Relaxed surfaces of V5SiC2 (Cmcm)

Miller indices refer to the conventional cell with roughly a = 3.0 Å, b = 9.6 Å, c = 12.6 Å. A slab's termination, or an adsorbate's site, needn't be the most stable one. Unless it was free, the lattice is the bulk crystal's, which may come from another functional.

A (130) slab (20 C, 10 Si and 50 V atoms), relaxed in r2SCAN:
80
Lattice="6.5924 0 0 0 12.3986 0 0 0 24.8778" pbc="T T F"
Si 0.375 9.299 7.219
C 3.138 7.327 7.698
C 3.138 11.271 7.698
V 5.1 7.661 7.801
V 2.864 9.299 7.81
V 5.1 10.937 7.801
V 1.174 6.982 8.071
V 1.174 11.616 8.071
C 1.416 1.192 8.183
C 1.416 5.007 8.183
V 3.372 0.716 8.298
V 3.372 5.483 8.298
Si 4.23 3.1 8.35
V 6.084 1.511 8.525
V 6.084 4.689 8.525
V 1.803 3.1 8.699
Si 4.879 9.299 9.507
V 0.755 9.299 9.742
V 3.061 7.665 9.873
V 3.061 10.933 9.873
C 1.071 7.34 10.026
C 1.071 11.258 10.026
V 5.664 6.983 10.172
V 5.664 11.615 10.172
V 1.394 0.793 10.328
V 1.394 5.407 10.328
C 5.978 1.167 10.474
C 5.978 5.032 10.474
V 4.008 1.578 10.623
V 4.008 4.621 10.623
V 6.369 3.1 10.795
Si 2.191 3.1 11.062
Si 2.858 9.299 11.677
V 5.299 9.299 11.906
V 1.031 7.674 12.029
V 1.031 10.924 12.029
C 5.632 7.353 12.228
C 5.632 11.245 12.228
V 3.659 6.978 12.409
V 3.659 11.62 12.409
V 5.948 0.779 12.469
V 5.948 5.421 12.469
C 3.974 1.154 12.65
C 3.974 5.046 12.65
V 1.983 1.474 12.849
V 1.983 4.725 12.849
V 4.307 3.1 12.972
Si 0.156 3.1 13.201
Si 0.823 9.299 13.815
V 3.238 9.299 14.083
V 5.599 7.778 14.254
V 5.599 10.82 14.254
C 3.628 7.367 14.404
C 3.628 11.231 14.404
V 1.621 6.992 14.55
V 1.621 11.606 14.55
V 3.942 0.784 14.706
V 3.942 5.416 14.706
C 1.943 1.141 14.851
C 1.943 5.058 14.851
V 6.545 1.465 15.004
V 6.545 4.734 15.004
V 2.259 3.1 15.135
Si 4.727 3.1 15.371
V 1.211 9.299 16.179
V 3.522 7.71 16.353
V 3.522 10.888 16.353
Si 5.377 9.299 16.527
V 6.234 6.915 16.58
V 6.234 11.682 16.58
C 1.598 7.391 16.695
C 1.598 11.207 16.695
V 1.84 0.782 16.807
V 1.84 5.417 16.807
V 4.506 1.462 17.077
V 0.15 3.1 17.068
V 4.506 4.738 17.077
C 6.468 1.127 17.18
C 6.468 5.072 17.18
Si 2.639 3.1 17.658

A (001) slab (4 C, 2 Si and 10 V atoms), relaxed in r2SCAN:
16
Lattice="2.9899 0 0 1.495 4.8317 0 0 0 25.4141" pbc="T T F"
V 2.99 1.568 7.433
C 1.495 2.875 7.49
V 2.99 4.127 8.1
Si 2.99 0.461 9.634
V 1.495 2.439 9.585
V 2.99 4.209 11.238
C 1.495 2.86 11.544
V 2.99 1.533 11.937
V 1.495 3.298 13.477
C 2.99 1.972 13.87
V 1.495 0.622 14.176
V 2.99 2.393 15.829
Si 1.495 4.371 15.78
V 1.495 0.705 17.314
C 2.99 1.957 17.924
V 1.495 3.264 17.981

A (010) slab (12 C, 6 Si and 30 V atoms), relaxed in r2SCAN:
48
Lattice="2.9899 0 0 0 12.3986 0 0 0 28.1155" pbc="T T F"
Si 0 3.1 7.292
V 1.495 8.148 7.524
V 1.495 10.45 7.524
V 0 0.823 8.378
V 0 5.376 8.378
C 0 7.377 8.64
C 0 11.221 8.64
V 0 9.299 9.344
V 1.495 3.1 9.365
C 1.495 1.127 9.636
C 1.495 5.073 9.636
V 1.495 7.009 10.05
V 1.495 11.589 10.05
V 0 1.473 11.022
V 0 4.726 11.022
Si 1.495 9.299 11.25
Si 1.495 3.1 12.102
V 0 7.672 12.252
V 0 10.926 12.252
V 1.495 0.777 13.181
V 1.495 5.422 13.181
C 1.495 7.348 13.602
C 1.495 11.25 13.602
V 1.495 9.299 14.04
V 0 3.1 14.075
C 0 1.148 14.513
C 0 5.051 14.513
V 0 6.976 14.935
V 0 11.622 14.935
V 1.495 1.473 15.863
V 1.495 4.727 15.863
Si 0 9.299 16.013
Si 0 3.1 16.866
V 1.495 7.672 17.094
V 1.495 10.926 17.094
V 0 0.81 18.066
V 0 5.39 18.066
C 0 7.326 18.48
C 0 11.272 18.48
V 1.495 3.1 18.772
V 0 9.299 18.751
C 1.495 1.178 19.475
C 1.495 5.022 19.475
V 1.495 7.023 19.737
V 1.495 11.575 19.737
V 0 1.949 20.592
V 0 4.25 20.592
Si 1.495 9.299 20.823

A (150) slab (28 C, 14 Si and 70 V atoms), relaxed in r2SCAN:
112
Lattice="8.9005 0 0 0 12.3986 0 0 0 25.101" pbc="T T F"
Si 4.804 3.1 7.272
V 6.849 1.774 7.528
V 6.849 4.425 7.528
V 8.593 6.926 7.476
C 1.63 7.332 7.525
C 1.63 11.266 7.525
V 8.593 11.672 7.476
C 8.768 1.21 7.61
C 8.768 4.989 7.61
V 1.383 9.299 7.702
Si 5.515 9.299 7.948
V 3.549 7.589 8.111
V 3.549 11.009 8.111
V 1.776 0.722 8.175
V 0.173 3.1 8.238
V 1.776 5.477 8.175
Si 2.573 3.1 8.511
V 4.301 1.403 8.968
V 4.301 4.796 8.968
V 6.064 7.025 8.989
V 7.841 9.299 8.975
V 6.064 11.572 8.989
C 6.269 1.133 9.298
C 6.269 5.066 9.298
C 8.022 7.338 9.299
C 8.022 11.26 9.299
V 1.094 7.638 9.635
V 1.094 10.96 9.635
V 8.245 0.801 9.679
V 8.245 5.399 9.679
Si 2.961 9.299 9.71
V 6.553 3.1 9.759
V 1.827 1.568 10.588
Si 8.855 3.1 10.616
V 1.827 4.631 10.588
V 3.543 6.984 10.558
V 5.294 9.299 10.555
V 3.543 11.614 10.558
C 3.778 1.163 10.918
C 3.778 5.036 10.918
C 5.53 7.346 10.876
C 5.53 11.251 10.876
V 5.763 0.79 11.24
V 5.763 5.409 11.24
V 7.518 7.683 11.213
V 7.518 10.915 11.213
V 4.062 3.1 11.305
Si 0.471 9.299 11.346
Si 6.364 3.1 12.184
V 2.792 9.299 12.171
V 8.211 1.467 12.27
V 8.211 4.732 12.27
V 1.063 6.979 12.252
V 1.063 11.619 12.252
C 3.022 7.345 12.549
C 3.022 11.253 12.549
C 1.304 1.145 12.552
C 1.304 5.054 12.552
V 3.263 0.779 12.849
V 3.263 5.42 12.849
V 5.015 7.667 12.831
V 5.015 10.931 12.831
V 1.534 3.1 12.93
Si 6.862 9.299 12.917
Si 3.855 3.1 13.754
V 0.264 9.299 13.796
V 5.708 1.484 13.888
V 5.708 4.715 13.888
V 7.463 6.989 13.861
V 7.463 11.608 13.861
C 7.697 1.147 14.225
C 7.697 5.052 14.225
C 0.548 7.362 14.183
C 0.548 11.236 14.183
V 0.783 0.785 14.543
V 7.933 3.1 14.546
V 0.783 5.414 14.543
V 2.499 7.767 14.513
Si 4.371 9.299 14.485
V 2.499 10.831 14.513
V 6.673 9.299 15.342
Si 1.365 3.1 15.391
V 4.981 7 15.422
V 4.981 11.598 15.422
V 3.232 1.438 15.466
V 3.232 4.761 15.466
C 5.205 1.139 15.802
C 5.205 5.06 15.802
C 6.958 7.332 15.803
C 6.958 11.266 15.803
V 7.162 0.826 16.112
V 5.386 3.1 16.126
V 7.162 5.373 16.112
V 0.024 7.602 16.132
V 0.024 10.995 16.132
Si 1.752 9.299 16.59
V 2.55 6.921 16.926
V 4.153 9.299 16.863
V 2.55 11.676 16.926
V 0.777 1.39 16.99
V 0.777 4.809 16.99
Si 7.711 3.1 17.153
V 2.943 3.1 17.399
C 4.458 7.41 17.491
C 4.458 11.188 17.491
V 4.634 0.726 17.625
C 2.696 1.133 17.576
C 2.696 5.066 17.576
V 4.634 5.473 17.625
V 6.377 7.973 17.573
V 6.377 10.625 17.573
Si 8.422 9.299 17.829
